Relaxed structures: P63/mmc WB2(0001) on Cmcm ScGe2(010)

9 cells of WB2(0001) on 5 of ScGe2(010), with [1-100] along [101]; the film is strained by +4.2% and −0.4% in the plane and −0.9% along its normal. The learned potential PET-MAD placed the film on the substrate, for up to three pairs of terminations. DFT then relaxed up to 6 Å on each side of the interface, with the rest of the substrate held and the rest of the film rigid, and the same atoms of each slab alone.

The interface (72 B, 40 Ge, 20 Sc and 36 W atoms), relaxed in r2SCAN+rVV10:
168
Lattice="3.7774 3.8681 0 -11.3323 7.7362 0 0 0 40.32" pbc="T T F"
Sc -4.727 3.869 6.767
Sc -0.95 3.869 6.767
Sc 2.828 3.869 6.767
Sc -8.505 7.737 6.767
Sc -4.727 7.737 6.767
Ge 0.939 1.934 6.985
Ge -6.616 5.802 6.985
Ge -2.838 5.802 6.985
Ge 0.939 5.802 6.985
Ge -6.616 9.67 6.985
Ge -0.946 1.931 8.818
Ge -4.723 5.799 8.818
Ge -0.946 5.799 8.818
Ge -8.501 9.667 8.818
Ge -4.723 9.667 8.818
Sc -2.835 3.862 9.552
Sc 0.942 3.862 9.552
Sc -10.39 7.731 9.552
Sc -6.613 7.731 9.552
Sc -2.835 7.731 9.552
Ge -2.833 1.934 11.703
Ge 0.944 1.934 11.703
Ge -4.722 3.868 11.744
Ge -0.944 3.868 11.744
Ge 2.833 3.868 11.744
Ge -6.611 5.802 11.703
Ge -2.833 5.802 11.703
Ge -8.499 7.736 11.744
Ge -4.722 7.736 11.744
Ge -6.61 9.67 11.703
Sc -0.944 1.934 13.928
Sc -8.499 5.802 13.928
Sc -4.722 5.802 13.928
Sc -0.944 5.802 13.928
Sc -8.499 9.67 13.928
Ge -2.833 3.868 14.619
Ge 0.944 3.868 14.619
Ge -10.388 7.736 14.619
Ge -6.611 7.736 14.619
Ge -2.833 7.736 14.619
Ge -4.718 3.855 16.252
Ge -0.954 3.878 16.287
Ge 2.839 3.851 16.279
Ge -8.504 7.752 16.256
Ge -4.713 7.75 16.292
Sc -2.867 5.814 16.998
Sc -6.586 9.652 17.017
Sc 0.91 1.955 17.092
Sc -6.593 5.824 17.138
Sc 0.975 5.778 17.099
Ge -2.818 3.806 19.23
Ge -1.007 5.897 19.181
Ge -10.329 7.676 19.171
Ge -8.565 9.67 19.249
Ge -0.885 1.745 19.281
Ge 0.754 3.945 19.288
Ge -4.666 5.711 19.274
Ge -8.453 5.887 19.258
Ge -6.687 7.78 19.277
Ge -2.763 7.79 19.253
W -4.495 3.748 21.34
W -8.648 7.997 21.346
W -2.378 1.64 21.416
W 0.628 2.433 21.41
W -1.466 4.564 21.396
W -6.555 5.886 21.355
W -3.639 6.744 21.443
W -5.734 8.891 21.445
W -7.863 11.098 21.4
B -0.664 1.188 22.892
B -2.759 3.334 22.889
B 0.203 4.162 22.89
B -4.864 5.455 22.896
B -1.914 6.308 22.872
B -6.958 7.596 22.896
B -4.027 8.463 22.886
B -9.032 9.751 22.892
B -6.13 10.624 22.878
B -4.453 3.739 23.542
B -6.55 5.887 23.535
B -8.647 8.034 23.544
B -2.341 1.606 23.557
B 0.601 2.455 23.555
B -1.504 4.603 23.556
B -3.606 6.741 23.577
B -5.712 8.901 23.579
B -7.804 11.051 23.559
W -0.648 1.177 25.142
W -2.751 3.333 25.13
W 0.199 4.174 25.143
W -4.845 5.462 25.126
W -1.894 6.325 25.136
W -9.883 6.769 25.137
W -6.947 7.612 25.128
W -4.006 8.476 25.147
W -9.029 9.754 25.131
B -2.316 1.603 26.7
B 0.622 2.462 26.7
B -1.059 2.893 26.701
B -4.414 3.752 26.7
B 1.879 3.752 26.701
B -6.095 4.182 26.701
B -1.476 4.611 26.7
B -3.157 5.042 26.701
B -6.513 5.901 26.7
B -0.219 5.902 26.701
B -8.194 6.331 26.701
B -3.575 6.76 26.7
B -5.256 7.191 26.701
B -8.611 8.05 26.7
B -10.292 8.48 26.701
B -5.673 8.909 26.7
B -7.354 9.34 26.701
B -7.772 11.058 26.7
W -0.642 1.171 28.265
W -2.741 3.32 28.265
W 0.197 4.179 28.265
W -4.84 5.469 28.265
W -1.902 6.329 28.265
W -9.876 6.758 28.265
W -6.938 7.618 28.265
W -4 8.477 28.265
W -9.037 9.767 28.265
B -2.336 1.596 29.823
B 0.602 2.456 29.823
B -4.435 3.745 29.823
B -1.497 4.605 29.823
B -6.533 5.894 29.823
B -3.595 6.754 29.823
B -8.632 8.043 29.823
B -5.694 8.903 29.823
B -7.792 11.052 29.823
B -0.64 1.171 30.473
B -2.738 3.32 30.473
B 0.2 4.179 30.473
B -4.837 5.469 30.473
B -1.899 6.328 30.473
B -9.873 6.758 30.473
B -6.936 7.618 30.473
B -3.998 8.477 30.473
B -9.034 9.767 30.473
W -2.336 1.599 32.055
W 0.602 2.459 32.055
W -4.434 3.748 32.055
W -1.496 4.608 32.055
W -6.533 5.897 32.055
W -3.595 6.757 32.055
W -8.631 8.046 32.055
W -5.694 8.906 32.055
W -7.792 11.055 32.055
B -0.664 1.166 33.609
B -1.085 2.882 33.593
B -2.763 3.315 33.609
B 1.853 3.742 33.593
B 0.175 4.175 33.609
B -3.184 5.031 33.593
B -4.861 5.464 33.609
B -0.246 5.891 33.593
B -8.22 6.321 33.593
B -1.923 6.324 33.609
B -5.282 7.18 33.593
B -6.96 7.613 33.609
B -2.344 8.04 33.593
B -10.319 8.47 33.593
B -4.022 8.473 33.609
B -7.381 9.329 33.593
B -9.058 9.762 33.609
B -6.12 10.622 33.609

The strained slab of P63/mmc WB2(0001) alone (72 B and 36 W atoms), relaxed in r2SCAN+rVV10:
108
Lattice="3.7774 3.8681 0 -11.3323 7.7362 0 0 0 25.6" pbc="T T F"
W 0.581 2.457 6.687
W -4.456 3.746 6.687
W -1.517 4.605 6.687
W 1.42 5.465 6.687
W -6.554 5.895 6.687
W -3.616 6.755 6.687
W -8.652 8.044 6.687
W -5.715 8.903 6.687
W -7.813 11.052 6.687
B -0.653 1.174 8.159
B -2.751 3.323 8.159
B 0.187 4.183 8.159
B -4.85 5.472 8.159
B -1.912 6.332 8.159
B -9.886 6.761 8.159
B -6.949 7.621 8.159
B -4.011 8.481 8.159
B -9.047 9.77 8.159
B -2.339 1.603 8.797
B 0.599 2.462 8.797
B -4.437 3.751 8.797
B -1.499 4.611 8.797
B -6.536 5.9 8.797
B -3.598 6.76 8.797
B -8.634 8.049 8.797
B -5.696 8.909 8.797
B -7.795 11.058 8.797
W -0.65 1.172 10.41
W -2.749 3.321 10.41
W 0.189 4.18 10.41
W -4.848 5.47 10.41
W -1.91 6.329 10.41
W -9.884 6.759 10.41
W -6.946 7.619 10.41
W -4.008 8.478 10.41
W -9.045 9.767 10.41
B -2.32 1.606 11.977
B 0.618 2.465 11.977
B -1.063 2.896 11.977
B -4.418 3.755 11.977
B 1.875 3.756 11.977
B -6.099 4.185 11.977
B -1.48 4.614 11.977
B -3.161 5.045 11.977
B -6.517 5.904 11.977
B -0.223 5.905 11.977
B -8.198 6.334 11.977
B -3.579 6.763 11.977
B -5.26 7.194 11.977
B -8.615 8.053 11.977
B -10.296 8.483 11.977
B -5.677 8.912 11.977
B -7.358 9.343 11.977
B -7.776 11.061 11.977
W -0.646 1.174 13.541
W -2.745 3.323 13.541
W 0.193 4.183 13.541
W -4.844 5.472 13.541
W -1.906 6.332 13.541
W -9.88 6.761 13.541
W -6.942 7.621 13.541
W -4.004 8.48 13.541
W -9.041 9.77 13.541
B -2.34 1.599 15.1
B 0.598 2.459 15.1
B -4.439 3.748 15.1
B -1.501 4.608 15.1
B -6.537 5.897 15.1
B -3.599 6.757 15.1
B -8.636 8.046 15.1
B -5.698 8.906 15.1
B -7.796 11.055 15.1
B -0.644 1.174 15.75
B -2.742 3.323 15.75
B 0.196 4.182 15.75
B -4.841 5.472 15.75
B -1.903 6.331 15.75
B -9.878 6.761 15.75
B -6.939 7.621 15.75
B -4.002 8.48 15.75
B -9.038 9.77 15.75
W -2.34 1.603 17.331
W 0.598 2.462 17.331
W -4.438 3.751 17.331
W -1.5 4.611 17.331
W -6.537 5.9 17.331
W -3.599 6.76 17.331
W -8.635 8.049 17.331
W -5.698 8.909 17.331
W -7.796 11.058 17.331
B -0.668 1.169 18.886
B -1.089 2.885 18.87
B -2.767 3.318 18.886
B 1.849 3.745 18.87
B 0.172 4.178 18.886
B -3.188 5.034 18.87
B -4.865 5.467 18.886
B -0.25 5.894 18.87
B -8.224 6.324 18.87
B -1.927 6.327 18.886
B -5.286 7.183 18.87
B -6.964 7.616 18.886
B -2.348 8.043 18.87
B -10.323 8.473 18.87
B -4.026 8.476 18.886
B -7.385 9.332 18.87
B -9.062 9.765 18.886
B -6.124 10.625 18.886

The interface (72 B, 40 Ge, 20 Sc and 36 W atoms), relaxed in r2SCAN+rVV10:
168
Lattice="3.7774 3.8681 0 -11.3323 7.7362 0 0 0 40.32" pbc="T T F"
Ge 0.943 1.933 6.686
Ge -4.716 3.877 6.694
Ge -0.939 3.877 6.694
Ge 2.838 3.877 6.694
Ge -6.612 5.801 6.686
Ge -2.835 5.801 6.686
Ge 0.943 5.801 6.686
Ge -8.494 7.745 6.694
Ge -4.716 7.745 6.694
Ge -6.612 9.669 6.686
Sc -0.946 1.933 8.962
Sc -4.723 5.801 8.962
Sc -0.946 5.801 8.962
Sc -8.501 9.669 8.962
Sc -4.723 9.669 8.962
Ge -2.832 3.868 9.548
Ge 0.945 3.868 9.548
Ge -10.387 7.736 9.548
Ge -6.61 7.736 9.548
Ge -2.832 7.736 9.548
Ge -4.722 3.868 11.264
Ge -0.944 3.868 11.264
Ge 2.833 3.868 11.264
Ge -8.499 7.736 11.264
Ge -4.722 7.736 11.264
Sc -2.833 1.934 11.955
Sc 0.944 1.934 11.955
Sc -6.611 5.802 11.955
Sc -2.833 5.802 11.955
Sc -6.61 9.67 11.955
Ge -2.833 3.868 14.139
Ge 0.944 3.868 14.139
Ge -10.388 7.736 14.139
Ge -6.611 7.736 14.139
Ge -2.833 7.736 14.139
Ge -0.944 1.934 14.18
Ge -8.499 5.802 14.18
Ge -4.722 5.802 14.18
Ge -0.944 5.802 14.18
Ge -8.499 9.67 14.18
Sc -4.782 3.731 16.346
Sc -0.939 3.893 16.335
Sc -8.491 7.675 16.34
Sc -4.671 7.874 16.329
Sc 2.857 3.921 16.363
Ge -2.789 1.929 16.986
Ge -6.716 9.677 17.006
Ge 1.013 1.948 17.133
Ge -6.365 5.828 17.137
Ge -3.026 5.77 17.121
Ge -4.714 9.664 18.902
Sc -2.815 3.85 19.067
Sc 0.869 3.854 19.096
Sc -10.324 7.743 19.078
Sc -6.609 7.746 19.08
Sc -2.912 7.719 19.091
Ge -0.992 1.837 19.221
Ge -0.968 5.885 19.211
Ge -4.781 5.748 19.367
Ge -8.438 9.729 19.354
W 2.879 3.782 21.433
W 0.785 5.892 21.449
W -0.14 2.869 21.528
W -5.025 4.097 21.456
W -2.13 5.106 21.519
W -7.257 6.278 21.468
W -4.351 7.198 21.508
W -9.211 8.504 21.538
W -6.359 9.418 21.459
B -1.306 1.605 22.992
B 1.632 2.477 22.977
B -3.372 3.76 22.982
B -0.46 4.613 22.987
B -5.512 5.878 22.968
B -2.58 6.78 22.986
B -10.526 7.23 22.976
B -7.568 8.048 22.983
B -4.675 8.913 22.99
B -2.982 2.036 23.631
B 2.888 3.763 23.623
B -5.086 4.185 23.63
B -7.177 6.329 23.625
B -4.256 7.197 23.646
B -6.347 9.351 23.628
B -0.039 2.906 23.652
B -2.149 5.05 23.654
B -9.275 8.497 23.662
W -1.286 1.611 25.226
W 1.664 2.485 25.234
W -3.383 3.754 25.229
W -0.443 4.637 25.24
W -5.48 5.9 25.224
W -2.547 6.778 25.233
W -10.525 7.202 25.229
W -7.57 8.061 25.231
W -4.647 8.927 25.234
B 0.402 1.19 26.799
B -2.953 2.049 26.798
B -0.015 2.909 26.798
B -1.696 3.339 26.799
B 2.923 3.768 26.798
B -5.052 4.198 26.798
B 1.242 4.199 26.799
B -6.733 4.629 26.799
B -2.114 5.058 26.798
B -3.795 5.488 26.799
B -7.15 6.347 26.798
B -0.857 6.348 26.799
B -8.832 6.778 26.799
B -4.213 7.207 26.798
B -5.894 7.637 26.799
B -9.249 8.496 26.798
B -6.311 9.355 26.798
B -7.992 9.786 26.799
W -1.28 1.617 28.363
W 1.658 2.477 28.363
W -3.379 3.766 28.363
W -0.441 4.626 28.363
W -5.477 5.915 28.363
W -2.539 6.775 28.363
W -10.514 7.205 28.363
W -7.576 8.064 28.363
W -4.638 8.924 28.363
B -2.974 2.042 29.921
B -0.036 2.902 29.921
B 2.902 3.762 29.921
B -5.072 4.191 29.921
B -2.134 5.051 29.921
B -7.171 6.34 29.921
B -4.233 7.2 29.921
B -9.269 8.489 29.921
B -6.331 9.349 29.921
B -1.278 1.617 30.571
B 1.661 2.477 30.571
B -3.376 3.766 30.571
B -0.438 4.626 30.571
B -5.475 5.915 30.571
B -2.537 6.775 30.571
B -10.511 7.204 30.571
B -7.573 8.064 30.571
B -4.635 8.924 30.571
W -2.974 2.046 32.153
W -0.035 2.905 32.153
W 2.902 3.765 32.153
W -5.072 4.195 32.153
W -2.134 5.054 32.153
W -7.171 6.344 32.153
W -4.233 7.203 32.153
W -9.269 8.493 32.153
W -6.331 9.352 32.153
B 0.375 1.18 33.691
B -1.302 1.613 33.707
B 1.636 2.472 33.707
B -1.723 3.329 33.691
B -3.4 3.762 33.707
B 1.215 4.188 33.691
B -6.76 4.618 33.691
B -0.462 4.621 33.707
B -3.822 5.478 33.691
B -5.499 5.91 33.707
B -0.884 6.337 33.691
B -8.858 6.767 33.691
B -2.561 6.77 33.707
B -10.535 7.2 33.707
B -5.92 7.627 33.691
B -7.597 8.059 33.707
B -4.659 8.919 33.707
B -8.019 9.776 33.691
